Relaxed structures: Fm-3m CoSi2(111) on Pmmn CuTe(001)

10 cells of CoSi2(111) on 10 of CuTe(001), with [21-3] along [110]; the film is strained by +4.4% and +0.0% in the plane and −1.1% along its normal. The learned potential PET-MAD placed the film on the substrate, for up to three pairs of terminations. DFT then relaxed up to 6 Å on each side of the interface, with the rest of the substrate held and the rest of the film rigid, and the same atoms of each slab alone.

The interface (40 Co, 40 Cu, 80 Si and 40 Te atoms), relaxed in r2SCAN+rVV10:
200
Lattice="6.3897 7.9688 0 -12.7795 3.9844 0 0 0 38.4" pbc="T T F"
Te -11.184 3.971 7.503
Te -7.989 3.971 7.503
Te -4.795 3.971 7.503
Te -1.6 3.971 7.503
Te 1.595 3.971 7.503
Te -7.989 7.956 7.503
Te -4.795 7.956 7.503
Te -1.6 7.956 7.503
Te 1.595 7.956 7.503
Te 4.79 7.956 7.503
Cu -4.791 1.978 9.166
Cu -1.596 1.978 9.166
Cu -11.181 5.963 9.166
Cu -7.986 5.963 9.166
Cu -4.791 5.963 9.166
Cu -1.596 5.963 9.166
Cu 1.599 5.963 9.166
Cu -7.986 9.947 9.166
Cu -4.791 9.947 9.166
Cu -1.596 9.947 9.166
Cu -9.579 3.976 9.685
Cu -6.384 3.976 9.685
Cu -3.189 3.976 9.685
Cu 0.006 3.976 9.685
Cu -9.579 7.96 9.685
Cu -6.384 7.96 9.685
Cu -3.189 7.96 9.685
Cu 0.006 7.96 9.685
Cu 3.2 7.96 9.685
Cu -6.384 11.945 9.685
Te -3.198 1.985 11.338
Te -0.003 1.985 11.338
Te -9.587 5.969 11.338
Te -6.392 5.969 11.338
Te -3.198 5.969 11.338
Te -0.003 5.969 11.338
Te 3.192 5.969 11.338
Te -6.392 9.953 11.338
Te -3.198 9.953 11.338
Te -0.003 9.953 11.338
Te -4.718 7.92 14.249
Te -8.057 3.939 14.276
Te -7.929 7.999 14.28
Te -4.683 3.858 14.415
Te -11.265 4.105 14.36
Te 1.609 7.875 14.548
Te 1.476 4.051 14.573
Te -1.654 7.725 14.561
Te 4.786 8.203 14.666
Te -1.612 3.993 14.844
Cu -7.498 9.978 15.746
Cu -4.89 5.922 15.841
Cu -7.976 5.976 15.812
Cu -4.741 9.963 15.813
Cu -1.746 9.912 15.876
Cu -5.053 1.949 16.05
Cu -11.007 6.011 16.069
Cu 1.621 5.961 16.245
Cu -6.474 3.985 16.39
Cu -6.204 7.919 16.445
Cu -1.601 2.028 16.513
Cu -9.639 3.957 16.465
Cu -1.748 5.965 16.514
Cu -9.441 7.97 16.483
Cu -3.421 7.908 16.586
Cu -12.547 4.053 16.701
Cu -0.088 7.932 16.664
Cu 3.032 8.067 16.745
Cu -3.444 3.986 16.812
Cu 0.163 3.949 16.907
Te -9.405 5.946 18.138
Te -6.451 5.958 18.139
Te 3.558 5.952 18.099
Te -3.204 9.959 18.147
Te -6.308 9.907 18.172
Te -0.236 10.01 18.185
Te -3.538 1.993 18.496
Te 0.181 6.031 18.518
Te 0.014 2.018 18.617
Te -3.429 5.979 18.575
Si -1.976 1.293 20.741
Si -0.797 4.932 20.72
Si 3.138 5.756 20.734
Si 0.437 8.585 20.743
Si -8.462 3.364 20.819
Si -4.662 4.166 20.801
Si -10.903 6.112 20.757
Si -7.13 6.97 20.789
Si -3.347 7.81 20.781
Si -5.883 10.565 20.837
Co 0.945 6.426 21.144
Co -4.157 2.011 21.162
Co -0.319 2.809 21.183
Co -2.911 5.566 21.203
Co -9.266 7.597 21.344
Co -10.56 4.015 21.404
Co -6.73 4.782 21.355
Co 4.784 7.216 21.426
Co -5.44 8.399 21.393
Co -1.633 9.168 21.416
Si -2.463 3.424 21.991
Si 1.377 4.266 21.973
Si -1.206 7.015 22.013
Si 2.631 7.84 21.998
Si 0.111 0.692 22.095
Si -6.308 2.645 22.059
Si -8.826 5.457 22.078
Si -5.025 6.254 22.056
Si -7.563 9.053 22.059
Si -3.748 9.854 22.094
Si -4.171 2.014 23.533
Si -0.328 2.826 23.539
Si 0.939 6.406 23.515
Si -6.721 4.802 23.634
Si -2.897 5.592 23.553
Si -9.275 7.605 23.614
Si -10.562 4.02 23.662
Si 4.778 7.209 23.663
Si -5.448 8.395 23.654
Si -1.619 9.18 23.663
Co 0.083 0.706 24.348
Co -6.276 2.647 24.32
Co -2.461 3.445 24.261
Co 1.353 4.271 24.263
Co -8.849 5.466 24.341
Co -5.01 6.238 24.322
Co -1.186 7.011 24.285
Co 2.616 7.845 24.28
Co -7.583 9.048 24.339
Co -3.748 9.837 24.355
Si -2.062 1.314 25.041
Si -8.413 3.307 25.048
Si -4.573 4.085 25.034
Si -0.767 4.875 25.027
Si 3.053 5.701 25.039
Si -10.981 6.124 25.043
Si -7.139 6.894 25.046
Si -3.305 7.669 25.042
Si 0.504 8.454 25.038
Si -5.879 10.494 25.051
Si 0.114 0.658 26.612
Si -6.275 2.65 26.612
Si -2.441 3.447 26.612
Si 1.392 4.244 26.612
Si -8.831 5.439 26.612
Si -4.997 6.236 26.612
Si -1.164 7.033 26.612
Si 2.67 7.83 26.612
Si -7.553 9.025 26.612
Si -3.719 9.822 26.612
Co -2.018 1.292 27.338
Co -8.408 3.284 27.338
Co -4.574 4.081 27.338
Co -0.74 4.878 27.338
Co 3.094 5.675 27.338
Co -10.964 6.074 27.338
Co -7.13 6.87 27.338
Co -3.296 7.667 27.338
Co 0.538 8.464 27.338
Co -5.852 10.456 27.338
Si -4.146 1.938 28.076
Si -0.312 2.735 28.076
Si -10.536 3.93 28.076
Si -6.702 4.727 28.076
Si -2.868 5.524 28.076
Si 0.966 6.32 28.076
Si 4.8 7.117 28.076
Si -9.258 7.516 28.076
Si -5.424 8.313 28.076
Si -1.59 9.11 28.076
Si -2.018 1.31 29.64
Si -8.408 3.302 29.64
Si -4.574 4.099 29.64
Si -0.74 4.896 29.64
Si 3.094 5.693 29.64
Si -10.963 6.091 29.64
Si -7.13 6.888 29.64
Si -3.296 7.685 29.64
Si 0.538 8.482 29.64
Si -5.852 10.474 29.64
Co -4.148 1.953 30.362
Co -0.314 2.75 30.362
Co -10.538 3.945 30.362
Co -6.704 4.742 30.362
Co -2.87 5.539 30.362
Co 0.964 6.335 30.362
Co 4.798 7.132 30.362
Co -9.26 7.531 30.362
Co -5.426 8.328 30.362
Co -1.592 9.125 30.362
Si 0.111 0.609 30.96
Si -6.278 2.602 30.96
Si -2.445 3.398 30.96
Si 1.389 4.195 30.96
Si -8.834 5.391 30.96
Si -5 6.188 30.96
Si -1.167 6.984 30.96
Si 2.667 7.781 30.96
Si -7.556 8.977 30.96
Si -3.722 9.774 30.96

The strained slab of Fm-3m CoSi2(111) alone (40 Co and 80 Si atoms), relaxed in r2SCAN+rVV10:
120
Lattice="6.3897 7.9688 0 -12.7795 3.9844 0 0 0 24" pbc="T T F"
Si -2.047 1.367 6.884
Si -8.437 3.359 6.884
Si -4.603 4.156 6.884
Si -0.769 4.953 6.885
Si 3.065 5.75 6.884
Si -10.992 6.148 6.884
Si -7.159 6.945 6.884
Si -3.325 7.742 6.884
Si 0.509 8.539 6.885
Si -5.881 10.531 6.883
Co -4.174 2.01 7.491
Co -0.34 2.807 7.491
Co -10.564 4.002 7.491
Co -6.73 4.799 7.491
Co -2.896 5.596 7.491
Co 0.938 6.393 7.491
Co 4.772 7.19 7.491
Co -9.286 7.588 7.491
Co -5.452 8.385 7.491
Co -1.618 9.182 7.491
Si 0.087 0.662 8.196
Si -6.303 2.654 8.195
Si -2.469 3.451 8.195
Si 1.365 4.248 8.196
Si -8.859 5.443 8.195
Si -5.025 6.24 8.195
Si -1.191 7.037 8.196
Si 2.643 7.834 8.196
Si -7.58 9.029 8.196
Si -3.747 9.826 8.196
Si -4.176 2.013 9.759
Si -0.342 2.81 9.759
Si -10.565 4.006 9.759
Si -6.731 4.802 9.759
Si -2.898 5.599 9.759
Si 0.936 6.396 9.759
Si 4.77 7.193 9.759
Si -9.287 7.592 9.759
Si -5.454 8.388 9.759
Si -1.62 9.185 9.759
Co 0.082 0.663 10.495
Co -6.308 2.655 10.495
Co -2.474 3.452 10.495
Co 1.36 4.249 10.495
Co -8.864 5.444 10.495
Co -5.03 6.241 10.495
Co -1.196 7.038 10.495
Co 2.638 7.835 10.495
Co -7.586 9.03 10.495
Co -3.752 9.827 10.495
Si -2.049 1.299 11.196
Si -8.439 3.291 11.196
Si -4.605 4.088 11.196
Si -0.771 4.885 11.196
Si 3.063 5.682 11.196
Si -10.995 6.081 11.196
Si -7.161 6.877 11.196
Si -3.327 7.674 11.196
Si 0.507 8.471 11.196
Si -5.883 10.463 11.196
Si 0.098 0.648 12.782
Si -6.292 2.64 12.782
Si -2.458 3.437 12.782
Si 1.376 4.234 12.782
Si -8.847 5.429 12.782
Si -5.013 6.226 12.782
Si -1.18 7.023 12.782
Si 2.654 7.82 12.782
Si -7.569 9.015 12.782
Si -3.736 9.812 12.782
Co -2.034 1.282 13.509
Co -8.424 3.274 13.509
Co -4.59 4.071 13.509
Co -0.756 4.868 13.509
Co 3.077 5.665 13.509
Co -10.98 6.064 13.509
Co -7.146 6.86 13.509
Co -3.312 7.657 13.509
Co 0.521 8.454 13.509
Co -5.868 10.446 13.509
Si -4.162 1.928 14.247
Si -0.328 2.724 14.247
Si -10.552 3.92 14.247
Si -6.718 4.717 14.247
Si -2.884 5.514 14.247
Si 0.95 6.31 14.247
Si 4.783 7.107 14.247
Si -9.274 7.506 14.247
Si -5.44 8.303 14.247
Si -1.606 9.1 14.247
Si -2.034 1.3 15.811
Si -8.424 3.292 15.811
Si -4.59 4.089 15.811
Si -0.756 4.886 15.811
Si 3.078 5.683 15.811
Si -10.98 6.081 15.811
Si -7.146 6.878 15.811
Si -3.312 7.675 15.811
Si 0.522 8.472 15.811
Si -5.868 10.464 15.811
Co -4.164 1.943 16.533
Co -0.33 2.74 16.533
Co -10.554 3.935 16.533
Co -6.72 4.732 16.533
Co -2.886 5.529 16.533
Co 0.948 6.325 16.533
Co 4.781 7.122 16.533
Co -9.276 7.521 16.533
Co -5.442 8.318 16.533
Co -1.608 9.115 16.533
Si 0.095 0.599 17.13
Si -6.294 2.592 17.13
Si -2.461 3.388 17.13
Si 1.373 4.185 17.13
Si -8.85 5.381 17.13
Si -5.017 6.178 17.13
Si -1.183 6.974 17.13
Si 2.651 7.771 17.13
Si -7.572 8.967 17.13
Si -3.739 9.763 17.13
